Relaxed structures: Fddd Ag2SeO4(011) on Pm-3m BaSnO3(110)

1 cell of Ag2SeO4(011) on 2 of BaSnO3(110), with [100] along [1-10]; the film is strained by −0.5% and −2.1% in the plane and +2.2% along its normal. The learned potential PET-MAD placed the film on the substrate, for up to three pairs of terminations. DFT then relaxed up to 6 Å on each side of the interface, with the rest of the substrate held and the rest of the film rigid, and the same atoms of each slab alone.

The interface (24 Ag, 14 Ba, 90 O, 12 Se and 14 Sn atoms), relaxed in r2SCAN+rVV10:
154
Lattice="0 5.8312 0 -8.2465 0 0 0 0 57.6" pbc="T T F"
O -6.184 4.471 6.726
O -2.061 4.471 6.726
Ba -8.245 5.684 7.734
Ba -4.122 5.684 7.734
O -8.245 2.621 7.878
O -4.122 2.621 7.878
Sn -6.183 2.974 7.975
Sn -2.06 2.974 7.975
O -6.185 1.304 9.174
O -2.061 1.304 9.174
O -6.188 4.23 9.546
O -2.065 4.23 9.546
O -4.124 0.017 10.805
O -0.001 0.017 10.805
Sn -6.185 5.826 10.809
Sn -2.062 5.826 10.809
Ba -4.126 2.889 10.856
Ba -0.003 2.889 10.856
O -6.185 1.458 12.278
O -2.062 1.458 12.278
O -6.185 4.373 12.278
O -2.062 4.373 12.278
Ba -4.123 0 13.736
Ba 0 0 13.736
Sn -6.185 2.916 13.736
O -4.123 2.916 13.736
Sn -2.062 2.916 13.736
O 0 2.916 13.736
O -6.185 1.458 15.194
O -2.062 1.458 15.194
O -6.185 4.373 15.194
O -2.062 4.373 15.194
Sn -6.185 0 16.652
O -4.123 0 16.652
Sn -2.062 0 16.652
O 0 0 16.652
Ba -4.123 2.916 16.652
Ba 0 2.916 16.652
O -6.185 1.458 18.109
O -2.062 1.458 18.109
O -6.185 4.373 18.109
O -2.062 4.373 18.109
Ba -4.123 0 19.567
Ba 0 0 19.567
Sn -6.185 2.916 19.567
O -4.123 2.916 19.567
Sn -2.062 2.916 19.567
O 0 2.916 19.567
O -6.185 1.458 21.025
O -2.062 1.458 21.025
O -6.185 4.373 21.025
O -2.062 4.373 21.025
Sn -6.199 0 22.482
O -4.123 0.021 22.497
Sn -2.049 0 22.481
O -0.001 0.018 22.454
Ba -8.244 2.908 22.489
Ba -4.125 2.915 22.457
O -6.212 4.329 23.863
O -2.034 4.325 23.855
O -6.221 1.383 24.033
O -2.022 1.375 24.047
O -4.123 2.784 25.221
Ba -4.132 5.816 25.323
O -8.242 2.78 25.422
Sn -6.162 2.934 25.375
Sn -2.079 2.943 25.375
Ba -0.026 5.792 25.501
O -6.137 4.315 26.767
O -2.074 4.335 26.758
O -6.021 1.281 26.992
O -2.174 1.358 27.01
Ag -8.154 3.606 27.847
Ag -4.063 4.309 27.908
O -8.043 0.207 28.347
Se -6.551 0.888 28.527
Se -2.474 1.526 28.646
O -3.969 2.183 28.847
O -5.546 5.693 29.336
O -2.553 0.052 29.382
O -1.363 2.486 29.397
O -6.746 2.25 29.452
Ag -0.751 4.775 30.302
Ag -5.009 3.543 30.478
Ag -4.246 0.609 31.233
Ag -0.081 1.738 31.244
O -7.076 3.889 31.575
O -2.859 4.372 31.597
O -4.354 2.515 32.774
O -0.198 5.815 32.759
Se -2.973 3.412 32.937
Se -7.099 4.851 32.922
O -1.624 2.453 33.101
O -5.718 5.748 33.086
O -7.209 3.948 34.317
O -3.097 4.333 34.319
Ag -1.762 0.491 34.478
Ag -5.908 1.907 34.465
Ag -0.929 3.44 35.532
Ag -5.071 4.858 35.517
O -3.741 1.015 35.679
O -7.873 1.4 35.682
O -5.207 2.899 36.899
O -1.116 5.43 36.914
Se -7.982 0.496 37.077
Se -3.862 1.936 37.061
O -2.481 2.832 37.225
O -6.633 5.369 37.241
O -3.972 1.032 38.457
O -8.106 1.417 38.459
Ag -6.771 3.407 38.618
Ag -2.67 4.822 38.605
Ag -5.938 0.525 39.671
Ag -1.833 1.943 39.657
O -0.504 3.931 39.819
O -4.636 4.315 39.822
O -1.97 5.815 41.038
O -6.125 2.515 41.054
Se -4.744 3.412 41.217
Se -0.625 4.851 41.201
O -3.396 2.453 41.381
O -7.49 5.748 41.365
O -0.734 3.948 42.597
O -4.869 4.333 42.598
Ag -7.679 1.907 42.745
Ag -3.534 0.491 42.758
Ag -2.7 3.44 43.811
Ag -6.842 4.858 43.797
O -5.513 1.015 43.959
O -1.398 1.4 43.962
O -6.979 2.899 45.178
O -2.888 5.43 45.194
Se -5.634 1.936 45.341
Se -1.507 0.496 45.357
O -4.253 2.832 45.505
O -0.158 5.369 45.521
O -5.762 1.001 46.707
O -1.602 1.444 46.717
Ag -0.215 3.41 46.946
Ag -4.388 4.831 46.916
Ag -3.575 2.003 47.936
Ag -7.7 0.485 47.963
O -2.183 3.998 48.117
O -6.329 4.308 48.139
O -3.687 0.014 49.338
O -7.802 2.465 49.405
Se -2.363 4.869 49.527
Se -6.477 3.445 49.559
O -1.02 0.007 49.729
O -5.126 2.482 49.732
Ag -5.832 0.521 50.359
Ag -1.734 1.967 50.352
O -2.553 3.892 50.834
O -6.648 4.433 50.86

The strained slab of Fddd Ag2SeO4(011) alone (24 Ag, 48 O and 12 Se atoms), relaxed in r2SCAN+rVV10:
84
Lattice="0 5.8312 0 -8.2465 0 0 0 0 38.4" pbc="T T F"
O -2.009 0.848 7.477
O -6.052 1.378 7.54
Ag -6.846 3.327 8.01
Ag -2.817 4.756 8.003
O -3.513 2.782 8.642
O -7.575 5.279 8.656
Se -2.146 1.84 8.776
Se -6.254 0.437 8.869
O -0.83 2.834 8.881
O -4.91 5.338 9.13
O -2.239 0.987 10.205
O -6.481 1.345 10.245
Ag -5.035 3.296 10.43
Ag -0.914 4.763 10.38
Ag -4.205 0.536 11.45
Ag -0.182 1.945 11.403
O -7.017 3.914 11.637
O -2.861 4.342 11.643
O -4.367 2.521 12.849
O -0.212 5.821 12.834
Se -2.986 3.418 13.012
Se -7.113 4.857 12.997
O -1.637 2.459 13.176
O -5.732 5.754 13.161
O -7.223 3.954 14.392
O -3.111 4.339 14.394
Ag -5.921 1.913 14.54
Ag -1.775 0.497 14.553
Ag -0.942 3.446 15.607
Ag -5.084 4.864 15.592
O -3.755 1.021 15.755
O -7.886 1.406 15.757
O -5.221 2.905 16.974
O -1.129 5.436 16.989
Se -3.876 1.942 17.137
Se -7.995 0.502 17.152
O -2.494 2.838 17.3
O -6.646 5.375 17.316
O -3.985 1.038 18.532
O -8.12 1.423 18.534
Ag -6.784 3.413 18.693
Ag -2.684 4.828 18.68
Ag -5.951 0.531 19.747
Ag -1.847 1.949 19.732
O -0.517 3.937 19.894
O -4.649 4.321 19.897
O -6.139 2.521 21.129
O -1.983 5.821 21.113
Se -4.758 3.418 21.292
Se -0.638 4.857 21.276
O -7.504 5.754 21.44
O -3.409 2.459 21.456
O -0.748 3.954 22.672
O -4.882 4.339 22.673
Ag -3.547 0.497 22.833
Ag -7.693 1.913 22.82
Ag -2.714 3.446 23.886
Ag -6.856 4.864 23.872
O -5.526 1.021 24.034
O -1.411 1.406 24.037
O -6.992 2.905 25.253
O -2.901 5.436 25.269
Se -1.52 0.502 25.432
Se -5.647 1.942 25.416
O -4.266 2.838 25.58
O -0.172 5.375 25.596
O -5.775 1.006 26.782
O -1.615 1.45 26.792
Ag -0.229 3.416 27.021
Ag -4.402 4.837 26.991
Ag -7.713 0.49 28.038
Ag -3.588 2.009 28.011
O -2.197 4.004 28.192
O -6.343 4.314 28.214
O -3.701 0.02 29.413
O -7.816 2.471 29.48
Se -6.49 3.451 29.634
Se -2.377 4.875 29.602
O -1.034 0.013 29.804
O -5.139 2.488 29.807
Ag -5.845 0.527 30.434
Ag -1.748 1.973 30.427
O -2.567 3.897 30.909
O -6.662 4.439 30.935
